Relaxed structures from a DFT study of interstitial N inside the layer in free-standing monolayer WSi2N4

They can include metastable forms and reference structures, such as a clean host or a free molecule. Learned potentials proposed many of the starting structures, and made any amorphous part.

A slab (N145Si72W36, charge +1), relaxed in r2SCAN+rVV10:
253
Lattice="17.354 0 0 -8.677 15.029 0 0 0 23" pbc="T T F"
N 5.661 13.363 7.815
N 8.804 13.363 7.811
Si 7.232 14.208 7.925
N 15.908 0.895 8.012
N 4.343 0.841 8.19
N 7.231 0.84 8.192
N 10.119 0.841 8.19
N 1.455 0.857 8.161
N 13.007 0.857 8.162
N 5.787 3.349 8.192
N 8.675 3.349 8.192
N 0.003 3.352 8.195
N 2.897 3.353 8.189
N 11.565 3.353 8.189
N 14.459 3.352 8.195
N -1.446 5.852 8.198
N 1.451 5.857 8.196
N 4.343 5.858 8.197
N 7.231 5.858 8.199
N 10.119 5.858 8.198
N 13.011 5.857 8.197
N -2.895 8.357 8.2
N 0.003 8.357 8.2
N 2.903 8.367 8.206
N 5.789 8.369 8.209
N 8.673 8.368 8.209
N 11.559 8.367 8.206
N -4.343 10.861 8.204
N -1.446 10.858 8.199
N 1.451 10.861 8.204
N 4.36 10.884 8.237
N 7.231 10.879 8.195
N 10.101 10.884 8.237
N -5.762 13.364 8.195
N -2.887 13.362 8.196
N -0.004 13.362 8.196
N 2.87 13.364 8.195
Si 0.006 1.677 8.646
Si 14.456 1.677 8.646
Si -7.219 14.207 8.597
Si 4.327 14.207 8.599
Si 2.902 1.684 8.669
Si 5.788 1.679 8.677
Si 8.674 1.679 8.677
Si 11.56 1.684 8.669
Si -1.446 4.185 8.682
Si 1.452 4.188 8.679
Si 4.344 4.188 8.679
Si 7.231 4.186 8.681
Si 10.118 4.188 8.679
Si 13.01 4.188 8.679
Si -2.894 6.688 8.684
Si 0.002 6.688 8.684
Si 2.899 6.694 8.685
Si 5.787 6.696 8.688
Si 8.675 6.696 8.688
Si 11.563 6.694 8.685
Si -4.342 9.192 8.689
Si -1.446 9.189 8.686
Si 1.45 9.192 8.689
Si 4.348 9.209 8.699
Si 7.231 9.211 8.693
Si 10.113 9.209 8.699
Si -5.789 11.697 8.692
Si -2.893 11.693 8.685
Si 0.001 11.693 8.685
Si 2.897 11.696 8.692
Si 5.818 11.763 8.682
Si 8.643 11.765 8.682
Si -4.327 14.201 8.682
Si -1.446 14.199 8.682
Si 1.435 14.201 8.682
N 7.233 13.557 9.453
N -0.024 1.634 10.392
N 14.486 1.635 10.392
N 2.887 1.666 10.405
N 5.784 1.671 10.415
N 8.678 1.671 10.415
N 11.575 1.666 10.405
N -1.446 4.164 10.419
N 1.444 4.175 10.415
N 4.338 4.176 10.416
N 7.231 4.177 10.418
N 10.124 4.176 10.416
N 13.018 4.175 10.416
N -2.892 6.678 10.421
N 0 6.678 10.421
N 2.893 6.681 10.423
N 5.784 6.683 10.426
N 8.678 6.683 10.426
N 11.569 6.681 10.423
N -4.339 9.185 10.426
N -1.446 9.183 10.422
N 1.447 9.185 10.426
N 4.34 9.184 10.437
N 7.231 9.192 10.435
N 10.122 9.184 10.437
N -5.788 11.69 10.431
N -2.893 11.69 10.422
N 0.001 11.69 10.422
N 2.896 11.69 10.431
N -7.291 14.173 10.374
N -4.336 14.193 10.417
N -1.446 14.195 10.419
N 1.444 14.193 10.417
N 4.399 14.173 10.375
N 5.798 11.708 10.46
N 8.663 11.708 10.46
N 7.228 13.963 10.626
W -5.797 15.02 11.646
W 2.905 15.02 11.647
W 0.009 0.011 11.702
W 5.784 0.001 11.666
W 8.678 0.001 11.666
W 14.453 0.011 11.702
W 1.442 2.498 11.653
W 4.335 2.502 11.661
W 7.231 2.505 11.666
W 10.127 2.503 11.662
W 13.02 2.498 11.654
W 15.908 2.487 11.662
W -2.892 5.006 11.667
W -0.001 5.006 11.667
W 2.891 5.007 11.667
W 5.785 5.008 11.67
W 8.677 5.008 11.67
W 11.571 5.007 11.667
W -4.337 7.512 11.673
W -1.446 7.512 11.671
W 1.445 7.512 11.673
W 4.336 7.51 11.679
W 7.231 7.511 11.679
W 10.126 7.51 11.679
W -5.782 10.016 11.681
W -2.891 10.018 11.673
W -0.001 10.018 11.673
W 2.89 10.016 11.681
W 5.778 10.006 11.693
W 8.684 10.006 11.693
W -4.338 12.525 11.673
W -1.446 12.524 11.67
W 1.446 12.525 11.673
W 4.34 12.515 11.682
W 10.122 12.515 11.682
W 7.231 12.433 11.853
N 0.007 1.666 12.928
N 2.885 1.661 12.904
N 5.781 1.67 12.914
N 8.681 1.67 12.914
N 11.577 1.661 12.904
N 14.455 1.667 12.928
N -1.446 4.162 12.913
N 1.444 4.165 12.911
N 4.336 4.169 12.916
N 7.231 4.171 12.919
N 10.126 4.169 12.916
N 13.018 4.165 12.912
N -2.891 6.673 12.92
N -0.001 6.673 12.92
N 2.889 6.672 12.923
N 5.783 6.673 12.926
N 8.678 6.673 12.926
N 11.573 6.672 12.923
N -4.335 9.181 12.926
N -1.446 9.181 12.923
N 1.442 9.181 12.926
N 4.331 9.175 12.938
N 7.231 9.171 12.942
N 10.131 9.175 12.939
N -5.78 11.688 12.931
N -2.892 11.69 12.921
N 0 11.69 12.921
N 2.888 11.688 12.931
N -7.234 14.201 12.925
N -4.347 14.198 12.911
N -1.446 14.196 12.916
N 1.455 14.198 12.911
N 4.342 14.201 12.925
N 5.729 11.651 12.991
N 8.733 11.651 12.992
N 7.231 14.192 12.986
Si 2.893 1.666 14.645
Si 11.569 1.666 14.645
Si -4.338 14.192 14.65
Si 1.446 14.192 14.65
Si 0 1.668 14.674
Si 5.785 1.668 14.651
Si 8.677 1.668 14.651
Si 14.462 1.668 14.674
Si -1.446 4.171 14.653
Si 1.446 4.169 14.65
Si 4.339 4.169 14.653
Si 7.231 4.171 14.656
Si 10.123 4.169 14.653
Si 13.016 4.169 14.651
Si -2.891 6.673 14.657
Si -0.001 6.673 14.657
Si 2.89 6.671 14.66
Si 5.783 6.672 14.663
Si 8.678 6.672 14.663
Si 11.572 6.671 14.66
Si -4.334 9.177 14.664
Si -1.446 9.179 14.66
Si 1.442 9.177 14.663
Si 4.331 9.174 14.677
Si 7.231 9.172 14.681
Si 10.131 9.174 14.678
Si -5.778 11.68 14.671
Si -2.89 11.686 14.657
Si -0.002 11.686 14.657
Si 2.886 11.68 14.671
Si 5.771 11.673 14.725
Si 8.691 11.673 14.726
Si -7.228 14.188 14.673
Si -1.446 14.194 14.652
Si 4.336 14.188 14.673
Si 7.231 14.189 14.715
N 1.447 0.831 15.143
N 4.337 0.833 15.134
N 7.231 0.834 15.138
N 10.125 0.833 15.134
N 13.015 0.831 15.143
N 0 3.337 15.142
N 2.891 3.332 15.133
N 5.784 3.336 15.141
N 8.678 3.336 15.141
N 11.571 3.332 15.133
N 14.462 3.337 15.142
N -1.446 5.837 15.141
N 1.444 5.835 15.141
N 4.336 5.836 15.145
N 7.231 5.839 15.148
N 10.126 5.837 15.145
N 13.018 5.835 15.141
N -2.889 8.341 15.147
N -0.003 8.341 15.147
N -4.331 10.848 15.149
N 1.439 10.848 15.149
N -1.446 10.851 15.145
N -5.781 13.355 15.145
N -2.893 13.359 15.137
N 0.001 13.359 15.137
N 2.889 13.355 15.145
N 15.908 0.84 15.172
N 2.885 8.338 15.153
N 5.781 8.341 15.159
N 8.681 8.341 15.159
N 11.577 8.338 15.153
N 4.32 10.839 15.189
N 7.231 10.843 15.185
N 10.142 10.839 15.189
N 5.777 13.353 15.183
N 8.685 13.353 15.183

A slab (N145Si72W36, charge +1, net moment 2 μB), relaxed in r2SCAN+rVV10:
253
Lattice="17.354 0 0 -8.677 15.029 0 0 0 23" pbc="T T F"
N 5.667 13.328 7.824
N 8.794 13.328 7.824
Si 7.231 14.151 7.971
N 15.908 0.846 8.059
N 1.449 0.841 8.168
N 4.34 0.836 8.187
N 7.231 0.836 8.187
N 10.121 0.836 8.187
N 13.012 0.841 8.168
N -0.001 3.331 8.202
N 2.893 3.342 8.188
N 5.785 3.343 8.186
N 8.676 3.343 8.186
N 11.569 3.342 8.188
N 14.463 3.331 8.202
N -1.446 5.838 8.195
N 1.445 5.842 8.191
N 4.34 5.849 8.189
N 10.122 5.849 8.189
N 13.016 5.842 8.191
N 7.231 5.85 8.187
N -2.892 8.346 8.192
N -0.001 8.346 8.192
N 2.892 8.35 8.193
N 5.786 8.36 8.192
N 8.675 8.36 8.192
N 11.569 8.35 8.193
N -4.335 10.851 8.192
N -1.446 10.851 8.19
N 1.442 10.851 8.192
N 4.334 10.856 8.202
N 7.231 10.877 8.183
N 10.127 10.856 8.202
N -5.764 13.355 8.19
N -2.888 13.358 8.189
N -0.004 13.358 8.189
N 2.872 13.355 8.19
Si 5.78 11.723 8.637
Si 8.681 11.723 8.637
Si -7.226 14.19 8.604
Si 4.333 14.19 8.604
Si 0.004 1.658 8.669
Si 2.897 1.673 8.671
Si 5.786 1.673 8.673
Si 8.675 1.673 8.673
Si 11.564 1.673 8.671
Si 14.457 1.658 8.669
Si -1.446 4.171 8.686
Si 1.447 4.174 8.679
Si 4.34 4.179 8.674
Si 7.231 4.179 8.673
Si 10.121 4.179 8.674
Si 13.014 4.174 8.679
Si -2.892 6.677 8.68
Si -0.001 6.677 8.68
Si 2.892 6.68 8.677
Si 5.786 6.686 8.675
Si 8.676 6.686 8.675
Si 11.569 6.68 8.677
Si -4.337 9.182 8.679
Si -1.446 9.182 8.679
Si 1.444 9.182 8.679
Si 4.337 9.186 8.681
Si 7.231 9.199 8.675
Si 10.125 9.186 8.681
Si -5.777 11.687 8.679
Si -2.89 11.688 8.677
Si -0.003 11.688 8.677
Si 2.884 11.687 8.679
Si -4.329 14.195 8.677
Si -1.446 14.196 8.676
Si 1.436 14.195 8.677
N 7.231 13.607 9.56
N -0.017 1.647 10.414
N 14.478 1.647 10.414
N 2.886 1.668 10.407
N 5.784 1.671 10.41
N 8.678 1.671 10.41
N 11.576 1.668 10.407
N -1.446 4.169 10.422
N 1.444 4.175 10.415
N 4.337 4.175 10.411
N 7.231 4.177 10.41
N 10.124 4.175 10.411
N 13.017 4.175 10.415
N -2.892 6.677 10.416
N -0.001 6.677 10.416
N 2.891 6.678 10.414
N 5.785 6.682 10.412
N 8.677 6.682 10.412
N 11.571 6.678 10.414
N -4.337 9.183 10.416
N -1.446 9.183 10.415
N 1.444 9.183 10.416
N 4.333 9.181 10.418
N 7.231 9.196 10.413
N 10.128 9.181 10.418
N -5.781 11.69 10.418
N -2.891 11.689 10.414
N -0.001 11.689 10.414
N 2.889 11.69 10.418
N 5.761 11.699 10.414
N 8.7 11.698 10.414
N -7.285 14.179 10.376
N -4.337 14.194 10.412
N -1.446 14.196 10.413
N 1.444 14.194 10.412
N 4.392 14.179 10.376
N 7.231 14.221 10.656
W -5.791 15.022 11.648
W 2.898 15.022 11.648
W 0.026 0.022 11.734
W 5.784 0.002 11.661
W 8.677 0.002 11.661
W 14.435 0.022 11.734
W -1.446 2.505 11.675
W 1.446 2.509 11.661
W 4.336 2.504 11.659
W 7.231 2.506 11.66
W 10.125 2.504 11.659
W 13.016 2.509 11.661
W -2.892 5.01 11.668
W 0 5.01 11.668
W 2.892 5.009 11.663
W 5.785 5.01 11.661
W 8.677 5.01 11.661
W 11.569 5.009 11.663
W -4.337 7.513 11.666
W -1.446 7.513 11.666
W 1.445 7.513 11.666
W 4.337 7.511 11.664
W 7.231 7.517 11.661
W 10.125 7.511 11.664
W -5.78 10.017 11.667
W -2.891 10.019 11.665
W -0.002 10.019 11.665
W 2.888 10.017 11.667
W 5.773 10.015 11.662
W 8.688 10.015 11.662
W -7.224 12.522 11.664
W -4.335 12.526 11.664
W -1.446 12.525 11.663
W 1.443 12.526 11.664
W 4.332 12.522 11.664
W 7.231 12.486 11.749
N 0.009 1.691 12.94
N 2.89 1.664 12.906
N 5.783 1.671 12.91
N 8.678 1.671 12.91
N 11.571 1.664 12.906
N 14.453 1.691 12.94
N -1.446 4.176 12.922
N 1.447 4.174 12.915
N 4.339 4.172 12.91
N 7.231 4.175 12.911
N 10.123 4.172 12.91
N 13.014 4.174 12.915
N -2.892 6.679 12.917
N 0 6.679 12.917
N 2.892 6.678 12.914
N 5.786 6.68 12.911
N 8.676 6.68 12.911
N 11.569 6.678 12.914
N -4.336 9.183 12.916
N -1.446 9.184 12.916
N 1.444 9.183 12.916
N 4.336 9.182 12.915
N 7.231 9.187 12.911
N 10.126 9.182 12.915
N -5.781 11.69 12.916
N -2.891 11.69 12.914
N -0.001 11.69 12.914
N 2.888 11.69 12.916
N 5.77 11.672 12.937
N 8.692 11.672 12.937
N -7.214 14.187 12.93
N -4.343 14.197 12.908
N -1.446 14.197 12.911
N 1.451 14.197 12.908
N 4.321 14.187 12.93
N 7.231 14.199 12.99
Si 2.895 1.67 14.646
Si 5.785 1.671 14.647
Si 8.676 1.671 14.647
Si 11.567 1.67 14.646
Si 4.34 4.174 14.648
Si 7.231 4.174 14.648
Si 10.122 4.174 14.648
Si 5.785 6.677 14.649
Si 8.676 6.677 14.649
Si -4.336 14.195 14.647
Si -1.446 14.196 14.647
Si 1.443 14.195 14.647
Si 0.002 1.678 14.682
Si 14.459 1.678 14.682
Si -1.446 4.18 14.661
Si 1.447 4.177 14.653
Si 13.014 4.177 14.653
Si -2.893 6.681 14.654
Si 0 6.681 14.654
Si 2.892 6.678 14.651
Si 11.569 6.678 14.651
Si -4.337 9.183 14.653
Si -1.446 9.184 14.653
Si 1.444 9.183 14.653
Si 4.335 9.18 14.654
Si 7.231 9.181 14.651
Si 10.126 9.18 14.654
Si -5.779 11.687 14.655
Si -2.891 11.689 14.65
Si -0.002 11.689 14.65
Si 2.886 11.687 14.655
Si 5.777 11.685 14.683
Si 8.684 11.684 14.683
Si -7.224 14.191 14.674
Si 4.331 14.191 14.674
Si 7.231 14.196 14.717
N 1.449 0.835 15.147
N 4.339 0.835 15.133
N 7.231 0.836 15.134
N 10.123 0.835 15.133
N 13.012 0.835 15.147
N 2.893 3.338 15.133
N 5.785 3.339 15.135
N 8.676 3.339 15.135
N 11.568 3.338 15.133
N -1.446 5.848 15.143
N 1.447 5.845 15.139
N 4.339 5.843 15.135
N 7.231 5.844 15.136
N 10.122 5.843 15.135
N 13.014 5.845 15.139
N -2.892 8.349 15.141
N -0.001 8.349 15.141
N 2.891 8.347 15.138
N 5.785 8.349 15.135
N 8.677 8.349 15.135
N 11.57 8.347 15.138
N 4.33 10.849 15.148
N 10.131 10.849 15.148
N -4.335 10.853 15.139
N -1.446 10.855 15.139
N 1.443 10.853 15.139
N 7.231 10.852 15.149
N -5.778 13.356 15.145
N -2.892 13.36 15.133
N -0.001 13.36 15.133
N 2.885 13.356 15.145
N 15.908 0.846 15.176
N 0.001 3.348 15.153
N 14.46 3.348 15.153
N 5.776 13.354 15.172
N 8.686 13.354 15.172

A slab (N145Si72W36, charge +1), relaxed in HSE06:
253
Lattice="17.3367 0 0 -8.6683 15.014 0 0 0 23" pbc="T T F"
N 15.931 0.891 7.94
N 8.742 13.342 7.931
N 1.471 0.847 8.064
N 4.351 0.837 8.098
N 7.236 0.837 8.11
N 10.125 0.837 8.121
N 13.02 0.839 8.125
N 2.901 3.348 8.098
N 5.788 3.341 8.107
N 8.675 3.339 8.115
N 11.565 3.339 8.119
N 0.014 3.37 8.084
N 14.455 3.351 8.107
N 4.342 5.848 8.109
N 7.229 5.843 8.114
N 10.118 5.841 8.115
N 13.008 5.843 8.112
N -1.438 5.854 8.104
N 1.455 5.855 8.104
N -2.88 8.345 8.108
N 5.787 8.349 8.119
N 8.674 8.345 8.117
N 11.566 8.341 8.111
N 0.009 8.35 8.109
N 2.898 8.351 8.113
N -4.316 10.84 8.103
N -1.431 10.846 8.109
N 10.134 10.839 8.103
N 1.457 10.85 8.117
N 4.346 10.853 8.128
N 7.236 10.854 8.12
N -5.74 13.34 8.082
N -2.869 13.346 8.104
N 0.014 13.349 8.114
N 2.904 13.352 8.131
N 5.796 13.355 8.112
Si 7.283 14.206 8.392
Si 0.022 1.695 8.518
Si -7.188 14.182 8.515
Si 2.909 1.678 8.573
Si 5.792 1.673 8.592
Si 8.677 1.672 8.603
Si 11.566 1.674 8.612
Si 14.471 1.682 8.576
Si -1.436 4.189 8.582
Si 1.459 4.189 8.583
Si 4.345 4.179 8.592
Si 7.23 4.174 8.6
Si 10.117 4.173 8.605
Si 13.006 4.179 8.601
Si -2.885 6.68 8.596
Si 0.008 6.684 8.593
Si 2.899 6.683 8.597
Si 5.786 6.678 8.602
Si 8.673 6.674 8.603
Si 11.563 6.674 8.601
Si -4.324 9.175 8.595
Si -1.436 9.18 8.597
Si 1.453 9.182 8.602
Si 4.341 9.18 8.607
Si 7.232 9.178 8.608
Si 10.123 9.172 8.599
Si -5.757 11.674 8.58
Si -2.875 11.678 8.593
Si 0.01 11.681 8.602
Si 2.897 11.682 8.612
Si 5.792 11.679 8.611
Si 8.695 11.686 8.567
Si -4.31 14.182 8.583
Si -1.431 14.183 8.598
Si 1.453 14.184 8.609
Si 4.344 14.19 8.616
N 7.544 13.637 10.162
N 6.886 14.753 10.178
N 0.007 1.688 10.277
N 2.892 1.67 10.311
N 5.779 1.669 10.329
N 8.664 1.67 10.34
N 11.544 1.675 10.349
N 14.397 1.739 10.34
N -1.447 4.185 10.323
N 1.447 4.177 10.321
N 4.335 4.171 10.328
N 7.222 4.171 10.336
N 10.109 4.173 10.341
N 12.991 4.187 10.339
N -2.89 6.678 10.333
N 0.001 6.678 10.33
N 2.89 6.673 10.334
N 5.778 6.67 10.338
N 8.668 6.669 10.34
N 11.558 6.674 10.337
N -4.33 9.173 10.332
N -1.442 9.177 10.333
N 1.445 9.177 10.338
N 4.328 9.167 10.344
N 7.222 9.162 10.345
N 10.121 9.159 10.336
N 8.702 11.608 10.331
N -5.767 11.67 10.321
N -2.885 11.676 10.33
N 0.001 11.678 10.338
N 2.887 11.677 10.348
N -7.201 14.175 10.275
N -4.328 14.179 10.32
N -1.445 14.181 10.334
N 1.433 14.18 10.345
N 5.769 11.645 10.358
N 4.297 14.19 10.363
W 0.003 -0.001 11.499
W 1.44 2.502 11.543
W -5.781 15.011 11.543
W 5.775 0.001 11.57
W 8.656 0.001 11.584
W 11.522 0.003 11.595
W 14.336 0.059 11.642
W -1.453 2.531 11.556
W 4.33 2.501 11.565
W 7.217 2.503 11.577
W 10.1 2.508 11.586
W 12.978 2.536 11.586
W -2.894 5.016 11.575
W 0 5.01 11.566
W 2.888 5.003 11.57
W 5.775 5.001 11.577
W 8.664 5.003 11.582
W 11.551 5.014 11.584
W -4.333 7.509 11.578
W -1.445 7.51 11.575
W 1.443 7.506 11.576
W 4.329 7.498 11.582
W 7.222 7.496 11.583
W 10.116 7.499 11.582
W -5.772 10.002 11.573
W -2.888 10.009 11.575
W -0.002 10.009 11.579
W 2.883 10.004 11.587
W 5.764 9.981 11.592
W 8.683 9.977 11.581
W 7.221 12.396 11.628
W -7.204 12.494 11.554
W -4.33 12.51 11.566
W -1.447 12.512 11.577
W 1.436 12.51 11.588
W 4.322 12.506 11.591
N -0.021 1.655 12.772
N 2.874 1.661 12.792
N 5.769 1.667 12.813
N 8.657 1.67 12.825
N 11.539 1.679 12.832
N 14.439 1.728 12.834
N -1.445 4.176 12.807
N 1.44 4.16 12.801
N 4.327 4.164 12.813
N 7.217 4.168 12.821
N 10.106 4.174 12.826
N 12.996 4.19 12.829
N -2.889 6.677 12.82
N -0.001 6.671 12.815
N 2.884 6.665 12.819
N 5.774 6.664 12.823
N 8.667 6.668 12.825
N 11.559 6.676 12.826
N -4.332 9.176 12.819
N -1.446 9.175 12.819
N 1.439 9.171 12.823
N 4.322 9.16 12.832
N 7.224 9.158 12.828
N 10.123 9.164 12.825
N 5.749 11.643 12.845
N 8.711 11.646 12.828
N -5.776 11.677 12.806
N -2.893 11.678 12.815
N -0.007 11.676 12.824
N 2.882 11.674 12.832
N -7.245 14.171 12.773
N -4.346 14.182 12.801
N -1.456 14.18 12.819
N 1.423 14.177 12.834
N 7.208 14.172 12.77
N 4.282 14.169 12.851
Si -0.011 1.661 14.521
Si 2.881 1.664 14.53
Si 5.77 1.667 14.55
Si -1.451 4.171 14.549
Si 1.439 4.163 14.538
Si 4.328 4.165 14.549
Si -5.783 11.674 14.547
Si -7.236 14.175 14.521
Si -4.344 14.18 14.538
Si 7.213 14.175 14.519
Si 8.658 1.668 14.561
Si 11.545 1.672 14.568
Si 14.436 1.679 14.574
Si 7.217 4.168 14.557
Si 10.106 4.172 14.563
Si 12.995 4.178 14.566
Si -2.893 6.674 14.557
Si -0.004 6.669 14.551
Si 2.883 6.665 14.555
Si 5.773 6.666 14.559
Si 8.665 6.669 14.561
Si 11.555 6.673 14.562
Si -4.336 9.174 14.556
Si -1.45 9.174 14.555
Si 1.437 9.169 14.56
Si 4.325 9.166 14.569
Si 7.22 9.165 14.564
Si 10.114 9.168 14.563
Si -2.896 11.677 14.551
Si -0.01 11.675 14.56
Si 2.878 11.672 14.571
Si 5.767 11.665 14.58
Si 8.671 11.665 14.568
Si -1.456 14.179 14.556
Si 1.43 14.177 14.572
Si 4.315 14.177 14.586
N 1.43 0.827 15
N 4.32 0.832 15.026
N 7.212 0.833 15.043
N 15.884 0.827 15.012
N -0.008 3.323 15.012
N 2.88 3.327 15.026
N 5.771 3.333 15.04
N 8.662 3.336 15.048
N -1.448 5.835 15.037
N 1.437 5.827 15.034
N 4.327 5.831 15.042
N 7.219 5.836 15.047
N 10.111 5.839 15.05
N -2.893 8.341 15.044
N -0.007 8.335 15.043
N 2.879 8.331 15.049
N 8.668 8.338 15.05
N 11.559 8.34 15.05
N -4.341 10.845 15.036
N -1.455 10.842 15.043
N 1.433 10.837 15.049
N 7.222 10.838 15.049
N 10.116 10.838 15.05
N -5.796 13.347 15.012
N -2.905 13.346 15.035
N 5.775 13.344 15.033
N 8.657 13.344 15.011
N 10.103 0.834 15.054
N 12.995 0.838 15.052
N 11.553 3.34 15.053
N 14.443 3.345 15.054
N 13 5.843 15.051
N 5.773 8.335 15.051
N 4.322 10.835 15.065
N -0.015 13.343 15.051
N 2.873 13.34 15.069

A slab (N145Si72W36, charge +1), relaxed in HSE06:
253
Lattice="17.3367 0 0 -8.6683 15.014 0 0 0 23" pbc="T T F"
N 5.663 13.286 7.84
N 8.785 13.286 7.839
N 1.443 0.825 8.182
N 4.333 0.83 8.184
N 7.224 0.832 8.181
N 10.114 0.83 8.184
N 13.004 0.825 8.182
N 15.892 0.753 8.184
N -0.008 3.298 8.213
N 2.886 3.328 8.188
N 5.778 3.334 8.181
N 8.67 3.334 8.181
N 11.561 3.328 8.188
N 14.455 3.298 8.213
N -1.445 5.813 8.195
N 1.437 5.819 8.187
N 4.332 5.833 8.18
N 7.224 5.837 8.175
N 10.115 5.833 8.18
N 13.01 5.819 8.187
N -2.885 8.323 8.182
N -0.005 8.323 8.182
N 2.88 8.324 8.178
N 5.778 8.341 8.175
N 8.669 8.341 8.175
N 11.568 8.324 8.179
N -4.321 10.829 8.177
N -1.445 10.832 8.179
N 1.432 10.829 8.177
N 4.308 10.819 8.169
N 10.139 10.819 8.169
N 7.224 10.86 8.172
N -5.759 13.334 8.183
N -2.885 13.34 8.181
N -0.004 13.34 8.181
N 2.869 13.334 8.183
Si 7.224 14.029 8.151
Si 5.747 11.682 8.596
Si 8.701 11.682 8.596
Si -7.225 14.157 8.607
Si 4.336 14.157 8.607
Si 0 1.627 8.702
Si 14.447 1.627 8.702
Si 2.889 1.662 8.674
Si 5.779 1.667 8.668
Si 8.668 1.667 8.668
Si 11.558 1.662 8.674
Si -1.445 4.148 8.693
Si 1.438 4.152 8.68
Si 4.332 4.165 8.67
Si 7.224 4.168 8.666
Si 10.115 4.165 8.67
Si 13.009 4.152 8.68
Si -2.886 6.657 8.676
Si -0.004 6.657 8.676
Si 2.882 6.658 8.669
Si 5.778 6.669 8.662
Si 8.669 6.669 8.662
Si 11.565 6.658 8.669
Si -4.326 9.161 8.666
Si -1.445 9.164 8.669
Si 1.436 9.161 8.666
Si 4.322 9.158 8.66
Si 7.224 9.179 8.654
Si 10.125 9.158 8.66
Si -5.76 11.665 8.658
Si -2.883 11.671 8.666
Si -0.006 11.671 8.666
Si 2.87 11.665 8.658
Si -4.326 14.176 8.67
Si -1.445 14.178 8.669
Si 1.436 14.176 8.67
N 7.225 13.476 9.76
N -0.003 1.674 10.444
N 2.883 1.671 10.41
N 5.778 1.67 10.405
N 8.669 1.67 10.405
N 11.564 1.672 10.41
N 14.45 1.675 10.444
N -1.445 4.171 10.43
N 1.442 4.174 10.417
N 4.333 4.17 10.407
N 7.224 4.171 10.402
N 10.115 4.17 10.407
N 13.005 4.174 10.417
N -2.888 6.67 10.413
N -0.002 6.67 10.412
N 2.885 6.668 10.405
N 5.779 6.673 10.398
N 8.668 6.673 10.398
N 11.562 6.668 10.405
N -4.327 9.171 10.402
N -1.445 9.172 10.406
N 1.438 9.171 10.402
N 4.319 9.163 10.399
N 7.224 9.187 10.39
N 10.128 9.163 10.399
N 5.699 11.64 10.376
N 8.749 11.639 10.376
N -5.762 11.674 10.398
N -2.885 11.677 10.403
N -0.004 11.677 10.403
N 2.872 11.675 10.398
N -7.274 14.172 10.378
N -4.331 14.182 10.404
N -1.445 14.182 10.405
N 1.441 14.182 10.404
N 4.384 14.172 10.378
N 7.223 14.395 10.662
W 5.78 0.003 11.646
W 8.668 0.003 11.646
W 4.335 2.503 11.649
W 7.224 2.504 11.646
W 10.112 2.503 11.649
W 5.78 5.006 11.644
W 8.667 5.006 11.644
W -4.332 7.508 11.65
W 1.442 7.508 11.65
W 4.332 7.502 11.641
W 7.224 7.514 11.635
W 10.116 7.502 11.641
W -5.767 10.006 11.641
W -2.887 10.009 11.647
W -0.003 10.009 11.647
W 2.878 10.006 11.641
W 5.755 10.006 11.622
W 8.693 10.006 11.622
W -7.203 12.506 11.627
W -4.325 12.514 11.643
W -1.445 12.513 11.646
W 1.436 12.514 11.643
W 4.314 12.506 11.627
W 7.224 12.548 11.584
W -5.781 15.01 11.638
W 2.892 15.01 11.638
W 0.036 0.057 11.747
W 14.411 0.058 11.747
W -1.445 2.525 11.686
W 1.453 2.521 11.665
W 12.994 2.521 11.666
W -2.89 5.012 11.664
W 0.001 5.012 11.664
W 2.891 5.008 11.652
W 11.556 5.008 11.652
W -1.445 7.509 11.654
N 5.776 11.683 12.841
N 8.671 11.683 12.841
N 0.013 1.719 12.941
N 2.895 1.666 12.892
N 5.779 1.67 12.889
N 8.668 1.67 12.889
N 11.552 1.666 12.892
N 14.434 1.72 12.941
N -1.445 4.19 12.917
N 1.451 4.183 12.905
N 4.338 4.173 12.89
N 7.224 4.174 12.887
N 10.109 4.173 12.89
N 12.997 4.183 12.905
N -2.891 6.681 12.899
N 0.001 6.681 12.899
N 2.892 6.677 12.89
N 5.782 6.679 12.881
N 8.665 6.679 12.881
N 11.556 6.677 12.89
N -4.331 9.177 12.889
N -1.445 9.179 12.892
N 1.442 9.177 12.889
N 4.333 9.176 12.873
N 7.224 9.197 12.861
N 10.115 9.176 12.873
N -5.771 11.679 12.879
N -2.888 11.679 12.888
N -0.002 11.679 12.888
N 2.882 11.679 12.879
N -7.2 14.163 12.904
N -4.335 14.182 12.885
N -1.445 14.183 12.887
N 1.446 14.182 12.885
N 4.31 14.163 12.904
N 7.223 14.196 12.964
Si 2.895 1.672 14.63
Si 5.781 1.672 14.625
Si 8.667 1.672 14.625
Si 11.552 1.672 14.63
Si 1.448 4.182 14.642
Si 4.337 4.175 14.626
Si 7.224 4.174 14.623
Si 10.11 4.175 14.626
Si 12.999 4.182 14.642
Si -2.891 6.683 14.636
Si 0.001 6.683 14.636
Si 2.893 6.679 14.626
Si 5.781 6.677 14.618
Si 8.666 6.677 14.618
Si 11.555 6.679 14.626
Si -4.334 9.181 14.625
Si -1.445 9.182 14.629
Si 1.445 9.181 14.625
Si 4.336 9.179 14.612
Si 7.224 9.183 14.601
Si 10.111 9.179 14.612
Si -5.773 11.683 14.617
Si -2.888 11.682 14.624
Si -0.001 11.682 14.624
Si 2.884 11.683 14.617
Si 5.778 11.688 14.602
Si 8.669 11.688 14.602
Si -7.214 14.181 14.646
Si -4.33 14.184 14.623
Si -1.445 14.184 14.623
Si 1.44 14.184 14.623
Si 4.325 14.181 14.646
Si 0.004 1.687 14.678
Si 14.443 1.687 14.678
Si -1.445 4.187 14.656
Si 7.224 14.189 14.689
N 1.451 0.835 15.13
N 4.337 0.836 15.113
N 7.224 0.837 15.112
N 10.11 0.836 15.113
N 12.997 0.835 15.13
N 2.893 3.34 15.117
N 5.78 3.34 15.113
N 8.667 3.34 15.113
N 11.555 3.34 15.117
N 4.338 5.845 15.11
N 7.224 5.844 15.108
N 10.109 5.845 15.11
N -1.445 5.856 15.13
N 1.449 5.851 15.122
N 12.999 5.851 15.122
N -2.891 8.351 15.118
N 0.002 8.351 15.118
N 2.895 8.35 15.107
N 5.783 8.351 15.094
N 8.664 8.351 15.094
N 11.553 8.35 15.107
N -4.335 10.849 15.109
N -1.445 10.85 15.114
N 1.446 10.849 15.109
N 4.339 10.851 15.081
N 7.224 10.856 15.076
N 10.108 10.851 15.081
N -5.771 13.345 15.119
N -2.888 13.349 15.11
N -0.001 13.349 15.11
N 2.881 13.345 15.119
N 5.77 13.342 15.13
N 8.677 13.342 15.13
N 15.892 0.849 15.161
N 0.003 3.357 15.15
N 14.444 3.357 15.15
